Relaxed structures: Fm-3m Ir(111) on I4/mmm In(001)

5 cells of Ir(111) on 3 of In(001), with [1-21] along [110]; the film is strained by +3.5% and −0.4% in the plane and −0.7% along its normal. The learned potential PET-MAD placed the film on the substrate, for up to three pairs of terminations. DFT then relaxed up to 6 Å on each side of the interface, with the rest of the substrate held and the rest of the film rigid, and the same atoms of each slab alone.

The interface (In15Ir30), relaxed in r2SCAN+rVV10:
45
Lattice="3.307 3.307 0 -6.614 3.307 0 0 0 35.84" pbc="T T F"
In -3.306 3.306 6.693
In 0.001 3.306 6.693
In -3.306 6.613 6.693
In -1.652 1.648 9.051
In -4.959 4.955 9.051
In -1.652 4.955 9.051
In 0 0 11.407
In -3.307 3.307 11.407
In 0 3.307 11.407
In -1.633 1.682 13.746
In -1.665 5.003 13.741
In 1.556 1.576 13.867
In -3.116 3.361 16.049
In 0.027 3.527 16.047
In 3.168 3.198 16.073
Ir -3.827 2.15 18.336
Ir -1.192 2.821 18.335
Ir 1.487 3.481 18.339
Ir -3.165 4.826 18.339
Ir 0.819 0.855 18.37
Ir -0.719 1.307 20.508
Ir 1.928 1.969 20.518
Ir -2.711 3.291 20.505
Ir -0.058 3.945 20.504
Ir -2.043 5.938 20.509
Ir -2.249 1.762 22.689
Ir 0.395 2.424 22.697
Ir 3.041 3.086 22.701
Ir -4.235 3.746 22.697
Ir -1.59 4.408 22.689
Ir 0.839 0.896 24.893
Ir -3.791 2.219 24.893
Ir -1.145 2.88 24.893
Ir 1.501 3.541 24.893
Ir -3.129 4.864 24.893
Ir -0.691 1.347 27.079
Ir 1.954 2.008 27.079
Ir -5.321 2.67 27.079
Ir -2.675 3.331 27.079
Ir -0.03 3.993 27.079
Ir -2.22 1.799 29.216
Ir 0.425 2.461 29.216
Ir 3.071 3.122 29.216
Ir -4.204 3.784 29.216
Ir -1.559 4.445 29.216

The strained slab of Fm-3m Ir(111) alone (Ir30), relaxed in r2SCAN+rVV10:
30
Lattice="3.307 3.307 0 -6.614 3.307 0 0 0 24" pbc="T T F"
Ir 0.799 0.827 6.597
Ir -3.831 2.15 6.597
Ir -1.186 2.811 6.597
Ir 1.46 3.473 6.597
Ir -3.17 4.795 6.597
Ir -0.73 1.296 8.729
Ir 1.915 1.958 8.729
Ir -2.715 3.28 8.729
Ir -0.069 3.942 8.729
Ir -2.053 5.926 8.729
Ir -2.267 1.746 10.913
Ir 0.379 2.407 10.913
Ir 3.024 3.068 10.913
Ir -4.251 3.73 10.913
Ir -1.605 4.391 10.913
Ir 0.833 0.882 13.112
Ir -3.797 2.205 13.112
Ir -1.151 2.867 13.112
Ir 1.494 3.528 13.112
Ir -3.136 4.851 13.112
Ir -0.698 1.334 15.298
Ir 1.948 1.995 15.298
Ir -2.682 3.318 15.298
Ir -0.036 3.979 15.298
Ir -2.02 5.963 15.298
Ir -2.227 1.786 17.435
Ir 0.419 2.447 17.435
Ir 3.065 3.109 17.435
Ir -4.211 3.77 17.435
Ir -1.565 4.432 17.435
